Relaxed structures from a DFT study of perovskite BaZrO3; (001) film at +3% biaxial strain

They can include metastable forms, forms that only their symmetry keeps from distorting, and reference structures, such as a clean host or a free molecule. Many lattices were held, and may come from another functional. Learned potentials proposed many of the starting structures, and made any amorphous part.

A crystal, started in the perovskite structure (BaZrO3), loosely relaxed in PBEsol while clamped as a (001) film:
{"group": "Cm", "cell": {"a": 8.607, "b": 8.215, "c": 6.086, "beta": 135.0}, "sites": [["Ba", "2a", 0.0169, 0, 0.0294], ["Ba", "2a", 0.0198, 0.5, 0.0326], ["O", "2a", 0.0526, 0.5, 0.5418], ["O", "2a", 0.4858, 0.5, 0.4788], ["O", "4b", 0.2677, 0.2353, 0.0175], ["O", "4b", 0.2702, 0.2335, 0.52], ["Zr", "4b", 0.0183, 0.2501, 0.5279]]}

A crystal, started in the perovskite structure (BaZrO3), relaxed in PBEsol while clamped as a (001) film:
{"group": "Ima2", "cell": {"a": 8.214, "b": 6.086, "c": 6.086}, "sites": [["Ba", "4b", 0.25, 0.5015, 0.7479], ["O", "4b", 0.25, 0.5333, 0.2699], ["O", "8c", 0.0155, 0.2487, 0.5111], ["Zr", "4a", 0, 0, 0.751]]}

A crystal, started in the perovskite structure (BaZrO3), relaxed in r2SCAN+rVV10 while clamped as a (001) film:
{"group": "Ima2", "cell": {"a": 8.26, "b": 6.109, "c": 6.109}, "sites": [["Ba", "4b", 0.25, 0.5013, 0.7565], ["O", "4b", 0.25, 0.5204, 0.2603], ["O", "8c", 0.0094, 0.2497, 0.5087], ["Zr", "4a", 0, 0, 0.7569]]}

A crystal, started in the perovskite structure (BaZrO3), relaxed in LDA while clamped as a (001) film:
{"group": "Ima2", "cell": {"a": 8.152, "b": 6.039, "c": 6.039}, "sites": [["Ba", "4b", 0.25, 0.5012, 0.7516], ["O", "4b", 0.25, 0.5393, 0.2667], ["O", "8c", 0.0184, 0.2491, 0.5095], ["Zr", "4a", 0, 0, 0.7538]]}
